Relaxed structures: Pnma TiSi(110) on F-43m InP(110)

2 cells of TiSi(110) on 3 of InP(110), with [1-10] along [1-1-2]; the film is strained by +2.2% and −3.1% in the plane and +0.3% along its normal. The learned potential PET-MAD placed the film on the substrate, for up to three pairs of terminations. DFT then relaxed up to 6 Å on each side of the interface, with the rest of the substrate held and the rest of the film rigid, and the same atoms of each slab alone.

The strained slab of Pnma TiSi(110) alone (32 Si and 32 Ti atoms), relaxed in r2SCAN+rVV10:
64
Lattice="4.162 5.886 0 -8.3241 5.886 0 0 0 25.6" pbc="T T F"
Si -2.219 5.254 6.562
Si -6.381 8.197 6.562
Ti 0.152 4.213 7.137
Ti -4.01 7.156 7.137
Si -0.05 1.775 7.694
Ti -2.393 2.799 7.653
Si -4.212 4.718 7.694
Ti -6.555 5.742 7.652
Si 0.281 6.697 8.037
Si -3.881 9.64 8.037
Ti 2.785 5.759 8.647
Ti -1.377 8.702 8.647
Ti -1.926 5.763 9.094
Ti -6.088 8.706 9.094
Si 0.627 4.82 9.5
Si -3.535 7.763 9.5
Si -3.279 3.756 9.785
Si -7.441 6.699 9.785
Ti -0.835 2.867 10.149
Ti -4.997 5.81 10.149
Ti 0.692 7.254 10.641
Ti -3.47 10.197 10.641
Si 3.107 6.389 11.091
Si -1.055 9.332 11.091
Si -0.77 5.31 11.353
Si -4.932 8.253 11.353
Ti 1.777 4.354 11.756
Ti -2.385 7.296 11.756
Ti -2.92 4.306 12.257
Ti -7.082 7.25 12.257
Si -0.379 3.353 12.665
Si -4.542 6.296 12.665
Si -0.085 8.173 12.947
Si -4.247 11.116 12.947
Ti -1.826 1.425 13.356
Ti -5.988 4.368 13.356
Ti -0.308 5.814 13.822
Ti -4.47 8.757 13.822
Si 2.102 4.96 14.23
Si -2.06 7.903 14.23
Si -1.779 3.909 14.509
Si -5.941 6.852 14.509
Ti 0.779 2.951 14.955
Ti -3.383 5.894 14.955
Ti -3.922 2.909 15.431
Ti -8.084 5.851 15.431
Si -1.407 1.975 15.796
Si -5.569 4.918 15.796
Si -1.095 6.77 16.084
Si -5.257 9.713 16.084
Ti 1.331 5.917 16.48
Ti -2.831 8.86 16.48
Ti -1.254 4.423 16.932
Ti -5.416 7.366 16.932
Si 1.195 3.535 17.56
Si -2.967 6.478 17.56
Ti -0.209 1.479 17.925
Si -2.62 2.54 17.876
Ti -4.371 4.422 17.925
Si -6.782 5.483 17.876
Ti -0.685 7.447 18.441
Ti -4.847 10.39 18.441
Si 1.683 6.373 19.024
Si -2.479 9.316 19.024

The interface (33 In, 33 P, 32 Si and 32 Ti atoms), relaxed in r2SCAN+rVV10:
130
Lattice="4.162 5.886 0 -8.3241 5.886 0 0 0 48" pbc="T T F"
P -2.083 4.235 6.949
P 2.079 4.235 6.949
P -2.083 10.121 6.949
In -4.165 5.468 7.61
In -0.003 5.468 7.61
In -4.165 11.354 7.61
In -2.078 2.93 9.169
In -6.24 8.816 9.169
In -2.078 8.816 9.169
P 0.002 1.466 9.269
P -4.16 7.352 9.269
P 0.002 7.352 9.269
P -2.08 4.383 11.303
P 2.082 4.383 11.303
P -2.08 10.269 11.303
In -4.16 5.865 11.363
In 0.002 5.865 11.363
In -4.16 11.752 11.363
P 0 1.472 13.409
In -2.081 2.943 13.409
In 2.081 2.943 13.409
P -4.162 7.357 13.409
P 0 7.357 13.409
In -2.081 8.829 13.409
In 0 0 15.49
P -6.243 4.414 15.49
P -2.081 4.415 15.49
P 2.081 4.415 15.49
In -4.162 5.886 15.49
In 0 5.886 15.49
P 0 1.472 17.571
In -2.081 2.943 17.571
In 2.081 2.943 17.571
P -4.162 7.357 17.571
P 0 7.357 17.571
In -2.081 8.829 17.571
In 0 0 19.652
P -6.243 4.414 19.652
P -2.081 4.415 19.652
P 2.081 4.415 19.652
In -4.162 5.886 19.652
In 0 5.886 19.652
P 0 1.472 21.733
In -2.081 2.943 21.733
In 2.081 2.943 21.733
P -4.162 7.357 21.733
P 0 7.357 21.733
In -2.081 8.829 21.733
In -4.176 5.749 23.678
P -2.059 4.376 23.849
P 2.102 4.492 23.751
In 0.009 5.871 23.779
P -2.143 10.312 23.826
In -0.024 0.161 23.971
P -4.229 7.516 25.463
In -1.981 8.632 25.732
P 0.122 7.251 25.918
In -2.03 2.957 25.997
In 2.185 3.297 25.999
P 0.136 1.622 26.209
In -4.38 10.958 27.391
In -4.443 6.38 27.586
P -2.371 4.747 27.974
In 0 5.961 28.144
P -2.254 9.51 28.127
P 1.218 3.56 28.528
Ti -0.148 1.483 29.223
Ti -4.462 4.31 29.416
Si -1.957 3.28 29.619
Si -6.044 6.453 29.65
Si 2.47 5.321 29.756
Si -1.64 8.09 29.777
Ti -3.39 10.352 30.309
Ti 0.724 7.345 30.481
Ti -1.876 5.814 30.796
Ti -6.101 8.838 30.768
Si -3.696 7.873 31.021
Si 0.481 4.944 31.179
Si -7.497 6.866 31.514
Si -3.304 3.911 31.558
Ti -0.808 2.947 31.939
Ti -4.99 5.884 31.93
Ti 2.797 5.859 32.336
Ti -1.348 8.814 32.347
Si 1.194 7.849 32.849
Si -2.987 10.781 32.792
Si -2.725 6.816 33.027
Si 1.462 3.859 33.075
Ti -0.292 5.918 33.49
Ti -4.446 8.859 33.454
Ti -2.906 4.438 33.988
Ti -7.076 7.369 33.967
Si -0.503 3.552 34.384
Si -4.666 6.501 34.374
Si -0.221 8.387 34.675
Si -4.381 11.313 34.657
Ti -1.851 1.53 35.075
Ti -6.013 4.473 35.075
Ti 1.787 4.43 35.565
Ti -2.375 7.373 35.565
Si 0.169 6.425 35.974
Si -3.993 9.368 35.974
Si 0.461 2.413 36.239
Si -3.701 5.356 36.239
Ti -1.298 4.49 36.621
Ti -5.46 7.433 36.621
Ti -3.917 3.011 37.166
Ti -8.079 5.954 37.166
Si -1.48 2.116 37.551
Si -5.642 5.059 37.551
Si -1.229 6.996 37.792
Si -5.391 9.939 37.792
Ti 1.333 6.028 38.247
Ti -2.829 8.971 38.247
Ti 0.79 3.055 38.689
Ti -3.372 5.998 38.689
Si -0.862 5.042 39.058
Si -5.024 7.985 39.058
Si -0.509 1.105 39.629
Si -4.671 4.048 39.629
Ti -2.281 3.098 39.733
Ti -6.443 6.041 39.733
Ti -0.752 7.462 40.206
Ti -4.914 10.405 40.206
Si 1.671 6.629 40.844
Si -2.491 9.572 40.844
Ti 0.376 4.522 41.111
Si -2.115 5.409 41.052
Ti -3.786 7.465 41.111
Si -6.277 8.352 41.052

The strained slab of Pnma TiSi(110) alone (32 Si and 32 Ti atoms), relaxed in r2SCAN+rVV10:
64
Lattice="4.162 5.886 0 -8.3241 5.886 0 0 0 25.6" pbc="T T F"
Ti -0.361 1.571 6.976
Si -2.04 3.635 7.032
Ti -4.524 4.514 6.976
Si -6.202 6.578 7.032
Si 2.532 5.34 7.258
Si -1.63 8.283 7.258
Ti 0.773 7.461 7.874
Ti -3.389 10.404 7.874
Ti -1.853 5.92 8.35
Ti -6.015 8.864 8.35
Si 0.539 4.981 8.464
Si -3.623 7.924 8.464
Si -3.281 3.98 9.035
Si -7.443 6.923 9.035
Ti -0.778 3.014 9.375
Ti -4.94 5.957 9.375
Ti 2.848 5.952 9.864
Ti -1.314 8.895 9.864
Si 1.222 7.92 10.312
Si -2.94 10.863 10.312
Si 1.481 3.966 10.545
Si -2.681 6.91 10.545
Ti -0.254 6.003 10.938
Ti -4.416 8.946 10.938
Ti -2.866 4.521 11.465
Ti -7.028 7.464 11.465
Si -0.462 3.639 11.848
Si -4.624 6.582 11.848
Si -0.175 8.466 12.155
Si -4.337 11.409 12.155
Ti -1.803 1.618 12.558
Ti -5.965 4.561 12.558
Ti 1.835 4.517 13.048
Ti -2.327 7.46 13.048
Si 0.217 6.513 13.457
Si -3.945 9.456 13.457
Si 0.508 2.5 13.722
Si -3.654 5.443 13.722
Ti -1.25 4.577 14.104
Ti -5.412 7.521 14.104
Ti -3.869 3.098 14.648
Ti -8.031 6.041 14.648
Si -1.432 2.204 15.034
Si -5.594 5.147 15.034
Si -1.182 7.083 15.274
Si -5.344 10.027 15.274
Ti 1.381 6.115 15.73
Ti -2.781 9.058 15.73
Ti 0.838 3.142 16.172
Ti -3.324 6.085 16.172
Si -0.814 5.129 16.541
Si -4.976 8.072 16.541
Si -0.461 1.193 17.112
Si -4.623 4.136 17.112
Ti -2.233 3.185 17.216
Ti -6.395 6.128 17.216
Ti -0.704 7.55 17.689
Ti -4.866 10.492 17.689
Si 1.719 6.716 18.326
Si -2.443 9.659 18.326
Si -2.067 5.497 18.535
Si -6.229 8.44 18.535
Ti 0.424 4.61 18.594
Ti -3.738 7.553 18.594
